Relaxed structures: P63/mmc Mg(0001) on I4/mcm Cr5B3(101)

11 cells of Mg(0001) on 3 of Cr5B3(101), with [1-100] along [010]; the film is strained by −0.7% and −2.6% in the plane and +0.9% along its normal. The learned potential PET-MAD placed the film on the substrate, for up to three pairs of terminations. DFT then relaxed up to 6 Å on each side of the interface, with the rest of the substrate held and the rest of the film rigid, and the same atoms of each slab alone.

The interface (B45Cr75Mg55), relaxed in r2SCAN+rVV10:
175
Lattice="5.4044 0 0 -2.7022 16.8343 0 0 0 38.4" pbc="T T F"
Cr 1 1.423 7.497
Cr 3.702 7.034 7.497
Cr 1 12.646 7.497
B 2.708 2.552 7.836
B 0.006 8.163 7.836
B 2.708 13.774 7.836
Cr 1.054 3.882 8.091
Cr 3.757 9.494 8.091
Cr 1.054 15.105 8.091
B 4.8 0.136 8.215
B 2.098 5.748 8.215
B -0.604 11.359 8.215
Cr 2.706 0.493 8.68
Cr 3.596 4.319 8.712
Cr 0.003 6.105 8.68
Cr 0.894 9.931 8.712
Cr 2.706 11.716 8.68
Cr -1.808 15.542 8.712
Cr 4.504 2.149 8.947
Cr 1.802 7.76 8.947
Cr -0.9 13.372 8.947
B 0.652 0.722 9.377
B 3.354 6.333 9.377
B 0.652 11.944 9.377
Cr 1.739 2.607 9.755
Cr -0.963 8.218 9.755
Cr 1.739 13.83 9.755
B -0.024 3.925 9.986
B 2.679 9.537 9.986
B -0.024 15.148 9.986
Cr 1.784 5.234 10.321
Cr -0.919 10.845 10.321
Cr 1.783 16.457 10.321
B 3.33 1.406 10.605
B 0.628 7.018 10.605
B 3.33 12.629 10.605
Cr 1.779 0.014 11.039
Cr 4.481 5.625 11.039
Cr 1.779 11.237 11.039
Cr -0.008 1.718 11.189
Cr 2.694 7.329 11.189
Cr -0.008 12.941 11.189
Cr 3.623 3.427 11.303
Cr 0.921 9.038 11.303
Cr -1.781 14.65 11.303
B 2.063 2.018 11.752
B -0.639 7.629 11.752
B 2.063 13.241 11.752
Cr 0.922 3.845 12.048
Cr 3.624 9.456 12.048
Cr 0.922 15.068 12.048
B 2.708 5.173 12.355
B 0.006 10.785 12.355
B 2.708 16.396 12.355
Cr 3.629 0.893 12.679
Cr 0.926 6.504 12.679
Cr -1.776 12.115 12.679
B 4.766 2.702 12.983
B 2.064 8.313 12.983
B -0.638 13.925 12.983
Cr 0.926 1.302 13.424
Cr 3.629 6.913 13.424
Cr 0.926 12.524 13.424
Cr 2.702 3.009 13.543
Cr 0 8.62 13.543
Cr 2.702 14.232 13.543
Cr 4.48 4.715 13.666
Cr 1.779 10.333 13.671
Cr -0.922 15.944 13.654
B 0.637 3.315 14.112
B 3.339 8.937 14.108
B 0.634 14.54 14.102
Cr 1.782 5.111 14.413
Cr -0.914 10.73 14.424
Cr 1.779 16.342 14.398
B 2.712 0.855 14.736
B 0.003 6.464 14.721
B 2.716 12.066 14.745
Cr 1.782 7.797 15.035
Cr -0.922 13.409 15.049
Cr 4.479 2.194 15.061
B -2.063 15.22 15.343
B 3.338 3.99 15.38
B 0.65 9.607 15.367
Cr 1.771 2.585 15.795
Cr -0.925 8.2 15.765
Cr 1.777 13.799 15.764
Cr -0.004 4.301 15.947
Cr -0.008 15.546 15.914
Cr 0.946 0.402 16.032
Cr 3.639 6.009 16.023
Cr 2.716 9.918 15.963
Cr 0.953 11.616 16.056
B 2.083 15.849 16.435
B 2.092 4.627 16.491
B -0.59 10.226 16.506
Cr 3.635 0.809 16.808
Cr 0.936 6.416 16.753
Cr -1.759 12.012 16.824
B -0.03 2.163 17.147
B 2.705 7.806 17.065
B -0.044 13.37 17.104
Cr 3.587 3.517 17.44
Cr 0.949 9.085 17.359
Cr -1.81 14.743 17.358
B -0.681 5.256 17.869
B 2.064 10.833 17.932
Cr 0.911 3.92 18.041
Cr 0.927 15.096 17.966
B -0.644 16.434 17.95
Cr 3.74 9.521 18.137
Cr 0.022 0.069 18.208
Cr 1.801 1.66 18.241
Cr -0.919 7.286 18.173
Cr 1.79 12.941 18.197
Cr 2.67 5.823 18.26
Cr 0.016 11.342 18.311
B 3.414 0.201 18.849
B 0.623 5.955 18.784
B 3.324 11.564 18.904
Mg -0.91 13.628 19.646
Mg 4.634 2.03 19.733
Mg 1.643 9.495 20.031
Mg 4.481 4.957 20.258
Mg 1.977 3.404 20.444
Mg 1.857 15.404 20.433
Mg 1.743 0.104 20.49
Mg -1.053 7.927 20.704
Mg 1.691 12.354 20.745
Mg 1.734 6.458 20.757
Mg -0.986 10.824 20.799
Mg -0.001 3.249 22.924
Mg 0.011 15.456 23.035
Mg -0.008 0.2 23.062
Mg 2.725 1.708 23.052
Mg 2.721 4.783 23.123
Mg 2.736 13.961 23.093
Mg -0.029 6.287 23.189
Mg 2.689 7.87 23.214
Mg 0.054 9.349 23.163
Mg 2.685 10.877 23.209
Mg -0.029 12.439 23.214
Mg 1.774 0.184 25.717
Mg 4.476 1.715 25.717
Mg 1.774 3.245 25.717
Mg 4.476 4.776 25.717
Mg 1.774 6.306 25.717
Mg -0.928 7.836 25.717
Mg 1.774 9.367 25.717
Mg -0.928 10.897 25.717
Mg 1.774 12.427 25.717
Mg -0.928 13.958 25.717
Mg 1.774 15.488 25.717
Mg -0.01 0.181 28.331
Mg 2.692 1.711 28.331
Mg -0.01 3.241 28.331
Mg 2.692 4.772 28.331
Mg -0.01 6.302 28.331
Mg 2.692 7.833 28.331
Mg -0.01 9.363 28.331
Mg 2.692 10.893 28.331
Mg -0.01 12.424 28.331
Mg 2.692 13.954 28.331
Mg -0.01 15.485 28.331
Mg 1.773 0.185 30.967
Mg 4.475 1.716 30.967
Mg 1.773 3.246 30.967
Mg 4.475 4.777 30.967
Mg 1.773 6.307 30.967
Mg -0.929 7.837 30.967
Mg 1.773 9.368 30.967
Mg -0.929 10.898 30.967
Mg 1.773 12.428 30.967
Mg -0.929 13.959 30.967
Mg 1.773 15.489 30.967

The strained slab of P63/mmc Mg(0001) alone (Mg55), relaxed in r2SCAN+rVV10:
55
Lattice="5.4044 0 0 -2.7022 16.8343 0 0 0 24" pbc="T T F"
Mg 1.746 0.166 6.758
Mg 4.448 1.696 6.758
Mg 1.744 3.226 6.757
Mg 4.446 4.757 6.759
Mg 1.745 6.289 6.751
Mg -0.958 7.82 6.758
Mg 1.745 9.349 6.766
Mg -0.956 10.88 6.754
Mg 1.746 12.41 6.752
Mg -0.959 13.94 6.753
Mg 1.745 15.47 6.755
Mg -0.025 0.159 9.393
Mg 2.676 1.691 9.39
Mg -0.025 3.221 9.392
Mg 2.679 4.752 9.39
Mg -0.022 6.282 9.39
Mg 2.679 7.812 9.391
Mg -0.024 9.343 9.393
Mg 2.68 10.874 9.393
Mg -0.022 12.404 9.391
Mg 2.678 13.933 9.39
Mg -0.025 15.464 9.392
Mg 1.744 0.162 11.999
Mg 4.446 1.692 11.999
Mg 1.744 3.223 11.999
Mg 4.446 4.753 11.999
Mg 1.744 6.284 11.999
Mg -0.958 7.814 11.999
Mg 1.744 9.344 11.999
Mg -0.958 10.875 11.999
Mg 1.744 12.405 11.999
Mg -0.958 13.935 11.999
Mg 1.744 15.466 11.999
Mg 5.364 0.158 14.613
Mg 2.662 1.689 14.613
Mg -0.04 3.219 14.613
Mg 2.662 4.75 14.613
Mg -0.04 6.28 14.613
Mg 2.662 7.81 14.613
Mg -0.04 9.341 14.613
Mg 2.662 10.871 14.613
Mg -0.04 12.401 14.613
Mg 2.662 13.932 14.613
Mg -0.04 15.462 14.613
Mg 1.743 0.163 17.249
Mg 4.445 1.693 17.249
Mg 1.743 3.224 17.249
Mg 4.445 4.754 17.249
Mg 1.743 6.284 17.249
Mg -0.959 7.815 17.249
Mg 1.743 9.345 17.249
Mg -0.959 10.876 17.249
Mg 1.743 12.406 17.249
Mg -0.959 13.936 17.249
Mg 1.743 15.467 17.249

The interface (B45Cr75Mg55), relaxed in r2SCAN+rVV10:
175
Lattice="5.4044 0 0 -2.7022 16.8343 0 0 0 38.4" pbc="T T F"
Cr 1.744 2.648 7.596
Cr -0.958 8.259 7.596
Cr 1.744 13.871 7.596
B 0.646 4.439 7.686
B 3.348 10.05 7.686
B 0.645 15.662 7.686
Cr 4.582 2.998 8.298
Cr 2.654 4.586 8.293
Cr 1.88 8.609 8.298
Cr -0.048 10.197 8.293
Cr -0.822 14.221 8.298
Cr 2.654 15.809 8.293
Cr 3.656 0.844 8.478
Cr 0.954 6.455 8.478
Cr -1.748 12.067 8.478
B -0.676 5.104 8.57
B 2.026 10.715 8.57
B -0.676 16.327 8.57
Cr 0.922 1.318 9.107
Cr 3.624 6.929 9.107
Cr 0.922 12.541 9.107
B 2.731 2.587 9.477
B 0.028 8.198 9.477
B 2.73 13.81 9.477
Cr 0.922 3.935 9.784
Cr 3.624 9.546 9.784
Cr 0.922 15.158 9.784
B 4.79 0.117 10.053
B 2.088 5.728 10.053
B -0.614 11.34 10.053
Cr 3.66 4.347 10.463
Cr 0.958 9.958 10.463
Cr -1.744 15.57 10.463
Cr 2.707 0.416 10.577
Cr 0.004 6.028 10.577
Cr 2.707 11.639 10.577
Cr 4.491 2.138 10.752
Cr 1.789 7.749 10.752
Cr -0.914 13.36 10.752
B 0.648 0.727 11.16
B 3.35 6.338 11.16
B 0.648 11.95 11.16
Cr 1.778 2.539 11.477
Cr -0.924 8.15 11.477
Cr 1.778 13.762 11.477
B 0.001 3.88 11.797
B 2.703 9.491 11.797
B 0.001 15.103 11.797
Cr 1.782 5.211 12.113
Cr -0.921 10.822 12.113
Cr 1.782 16.434 12.113
B 3.34 1.401 12.414
B 0.638 7.012 12.414
B 3.34 12.623 12.414
Cr 1.776 0 12.854
Cr 4.478 5.612 12.854
Cr 1.776 11.223 12.854
Cr 0 1.708 12.973
Cr 2.702 7.319 12.973
Cr 0 12.931 12.973
Cr 3.629 3.415 13.092
Cr 0.926 9.027 13.092
Cr -1.776 14.638 13.092
B 2.064 2.015 13.532
B -0.638 7.626 13.532
B 2.064 13.238 13.532
Cr 0.928 3.827 13.85
Cr 3.63 9.441 13.843
Cr 0.931 15.046 13.844
B 2.709 5.161 14.168
B 0.007 10.777 14.171
B 2.713 16.387 14.166
Cr 3.63 0.887 14.47
Cr 0.918 6.495 14.475
Cr -1.78 12.106 14.479
B 4.772 2.701 14.78
B 2.062 8.311 14.767
B -0.634 13.921 14.778
Cr 0.933 1.304 15.228
Cr 3.617 6.907 15.225
Cr 0.925 12.521 15.233
Cr -0.003 8.637 15.339
Cr 2.702 14.228 15.35
Cr 2.708 3.015 15.357
Cr 4.468 4.703 15.509
Cr 1.759 10.305 15.496
Cr -0.927 15.92 15.483
B 0.633 3.333 15.913
B 3.325 8.94 15.887
B 0.632 14.543 15.912
Cr 1.782 5.106 16.218
Cr -0.901 10.708 16.231
Cr 1.787 16.306 16.21
B 2.706 0.847 16.509
B -0.025 6.448 16.511
B 2.664 12.048 16.508
Cr 4.47 2.197 16.82
Cr 1.743 7.799 16.791
Cr -0.943 13.414 16.826
B 3.385 3.991 17.311
B 0.672 9.568 17.33
B -2.025 15.197 17.266
Cr 1.776 2.62 17.537
Cr -0.957 8.23 17.489
Cr 0.864 0.41 17.645
Cr 1.78 13.83 17.562
Cr 0.041 4.277 17.81
Cr 3.548 6.067 17.777
Cr 2.763 9.903 17.754
Cr 0.858 11.595 17.829
Cr 0.039 15.528 17.792
B 2.114 4.623 18.291
B 2.12 15.806 18.298
Cr 3.715 0.741 18.437
Cr 0.879 6.336 18.446
B -0.607 10.162 18.378
Cr -1.763 11.999 18.387
B 0.018 2.147 18.691
B 2.583 7.829 18.667
B 0.032 13.367 18.675
Mg -1.676 14.489 19.732
Mg 1.49 9.606 20.029
Mg 1.367 0.668 20.243
Mg -1.05 8.143 20.219
Mg 1.393 3.644 20.287
Mg 4.29 5.163 20.32
Mg 1.654 12.614 20.348
Mg 1.054 15.672 20.433
Mg 4.073 2.16 20.652
Mg -0.965 11.258 20.666
Mg 1.772 6.723 20.811
Mg -2.132 15.784 22.805
Mg 3.264 0.491 23.048
Mg 0.593 2.049 23.029
Mg 3.257 3.65 23.016
Mg 3.287 9.647 22.969
Mg 3.304 12.752 23.045
Mg 0.56 14.208 22.998
Mg 0.593 5.105 23.069
Mg 3.399 6.658 23.139
Mg 0.584 8.22 23.052
Mg 0.67 11.204 23.075
Mg 1.54 0.513 25.622
Mg 4.242 2.044 25.622
Mg 1.54 3.574 25.622
Mg 4.242 5.104 25.622
Mg 1.54 6.635 25.622
Mg -1.162 8.165 25.622
Mg 1.54 9.696 25.622
Mg -1.162 11.226 25.622
Mg 1.54 12.756 25.622
Mg -1.162 14.287 25.622
Mg 1.54 15.817 25.622
Mg 3.324 0.509 28.236
Mg 0.622 2.04 28.236
Mg 3.324 3.57 28.236
Mg 0.622 5.101 28.236
Mg 3.324 6.631 28.236
Mg 0.622 8.162 28.236
Mg 3.324 9.692 28.236
Mg 0.622 11.222 28.236
Mg 3.324 12.753 28.236
Mg 0.622 14.283 28.236
Mg -2.08 15.813 28.236
Mg 1.541 0.514 30.872
Mg 4.243 2.045 30.872
Mg 1.541 3.575 30.872
Mg 4.243 5.105 30.872
Mg 1.541 6.636 30.872
Mg -1.161 8.166 30.872
Mg 1.541 9.696 30.872
Mg -1.161 11.227 30.872
Mg 1.541 12.757 30.872
Mg -1.161 14.288 30.872
Mg 1.541 15.818 30.872

The interface (B45Cr75Mg55), relaxed in r2SCAN+rVV10:
175
Lattice="5.4044 0 0 -2.7022 16.8343 0 0 0 38.4" pbc="T T F"
B 2.807 2.636 7.545
B 0.105 8.248 7.545
B 2.807 13.859 7.545
Cr 1.097 3.908 7.709
Cr 3.799 9.519 7.709
Cr 1.097 15.13 7.709
B 4.785 0.117 7.887
B 2.083 5.729 7.887
B -0.619 11.34 7.887
Cr 2.762 0.441 8.357
Cr 3.599 4.357 8.393
Cr 0.06 6.052 8.357
Cr 0.897 9.968 8.393
Cr 2.762 11.664 8.357
Cr -1.805 15.579 8.393
Cr 4.438 2.131 8.648
Cr 1.736 7.743 8.648
Cr -0.966 13.354 8.648
B 0.666 0.782 8.817
B 3.368 6.394 8.817
B 0.666 12.005 8.817
Cr 1.755 2.588 9.333
Cr -0.947 8.199 9.333
Cr 1.755 13.811 9.333
B -0.014 3.92 9.602
B 2.688 9.532 9.602
B -0.014 15.143 9.602
Cr 1.781 5.237 9.961
Cr -0.921 10.849 9.961
Cr 1.781 16.46 9.961
B 3.324 1.398 10.247
B 0.621 7.01 10.247
B 3.324 12.621 10.247
Cr 1.754 0.026 10.643
Cr 4.457 5.637 10.643
Cr 1.754 11.249 10.643
Cr 0.003 1.706 10.794
Cr 2.705 7.317 10.794
Cr 0.003 12.928 10.794
Cr 3.623 3.433 10.925
Cr 0.921 9.044 10.925
Cr -1.782 14.656 10.925
B 2.062 2.021 11.363
B -0.641 7.632 11.363
B 2.062 13.243 11.363
Cr 0.922 3.844 11.658
Cr 3.624 9.456 11.658
Cr 0.922 15.067 11.658
B 2.707 5.175 11.976
B 0.005 10.787 11.976
B 2.707 16.398 11.976
Cr 3.626 0.896 12.302
Cr 0.924 6.507 12.302
Cr -1.778 12.119 12.302
B 4.766 2.702 12.6
B 2.064 8.313 12.6
B -0.638 13.925 12.6
Cr 0.926 1.302 13.04
Cr 3.629 6.913 13.04
Cr 0.926 12.524 13.04
Cr 2.702 3.009 13.159
Cr 0 8.62 13.159
Cr 2.702 14.232 13.159
Cr 4.478 4.716 13.278
Cr 1.776 10.328 13.278
Cr -0.926 15.939 13.278
B 0.634 3.313 13.732
B 3.341 8.928 13.723
B 0.639 14.543 13.72
Cr 1.777 5.112 14.033
Cr -0.917 10.725 14.032
Cr 1.782 16.341 14.031
B -0.007 6.462 14.333
B 2.707 12.067 14.346
B 2.707 0.85 14.359
Cr -0.919 13.411 14.647
Cr 4.473 2.185 14.664
Cr 1.774 7.803 14.654
B 3.338 3.99 14.99
B 0.647 9.601 14.986
B -2.051 15.212 14.978
Cr 1.774 2.594 15.416
Cr -0.919 8.202 15.403
Cr 1.793 13.813 15.381
Cr 2.709 9.924 15.549
Cr -0.01 4.307 15.564
Cr 0.007 15.533 15.554
Cr 0.949 0.37 15.677
Cr 3.631 5.99 15.667
Cr 0.959 11.59 15.67
B 2.071 4.615 16.105
B -0.609 10.234 16.098
B 2.082 15.828 16.081
Cr 0.883 6.396 16.342
Cr 3.596 0.781 16.416
Cr -1.773 12.003 16.366
B 0.041 13.375 16.605
B 0.027 2.141 16.665
B 2.714 7.764 16.66
Cr -1.767 14.669 17.05
Cr 3.612 3.443 17.061
Cr 0.92 9.073 17.066
B 2.074 10.861 17.539
B -0.722 5.217 17.585
B -0.639 16.447 17.592
Cr 0.93 3.896 17.711
Cr 3.654 9.514 17.684
Cr 0.974 15.1 17.694
Cr 0.012 0.079 17.823
Cr 1.804 12.891 17.847
Cr 2.641 5.782 17.871
Cr -0.914 7.295 17.942
Cr 1.828 1.693 17.988
Cr 0.017 11.24 17.959
B 0.626 5.899 18.376
B 3.402 11.574 18.46
Cr -0.871 13.316 18.493
B 3.398 0.211 18.574
Cr 4.488 2 18.571
Cr 1.678 7.722 18.565
Mg 3.171 4.126 19.834
Mg 2.231 10.321 20.009
Mg -0.307 9.088 20.054
Mg -0.167 15.267 20.249
Mg 2.546 13.722 20.342
Mg 2.652 16.824 20.504
Mg 0.409 3.012 20.605
Mg 0.379 6.088 20.626
Mg 2.827 1.381 20.694
Mg 3.085 7.123 20.666
Mg -0.171 12.063 20.652
Mg 1.783 8.931 22.848
Mg 4.527 4.451 22.973
Mg -0.925 10.453 23.041
Mg 1.825 12.024 23.013
Mg 1.774 15.129 23.007
Mg -0.917 13.6 23.091
Mg -0.884 16.652 23.067
Mg 4.58 1.393 23.163
Mg 1.879 2.901 23.171
Mg 1.872 5.898 23.195
Mg -0.837 7.471 23.184
Mg 2.768 1.348 25.677
Mg 0.066 2.878 25.677
Mg 2.768 4.409 25.677
Mg 0.066 5.939 25.677
Mg 2.768 7.469 25.677
Mg 0.066 9 25.677
Mg 2.768 10.53 25.677
Mg 0.066 12.06 25.677
Mg 2.768 13.591 25.677
Mg 0.066 15.121 25.677
Mg -2.636 16.652 25.677
Mg 4.553 1.344 28.291
Mg 1.85 2.874 28.291
Mg 4.553 4.405 28.291
Mg 1.85 5.935 28.291
Mg -0.852 7.466 28.291
Mg 1.85 8.996 28.291
Mg -0.852 10.527 28.291
Mg 1.85 12.057 28.291
Mg -0.852 13.587 28.291
Mg 1.85 15.118 28.291
Mg -0.852 16.648 28.291
Mg 2.769 1.349 30.927
Mg 0.067 2.879 30.927
Mg 2.769 4.41 30.927
Mg 0.067 5.94 30.927
Mg 2.769 7.47 30.927
Mg 0.067 9.001 30.927
Mg 2.769 10.531 30.927
Mg 0.067 12.061 30.927
Mg 2.769 13.592 30.927
Mg 0.067 15.122 30.927
Mg -2.635 16.653 30.927
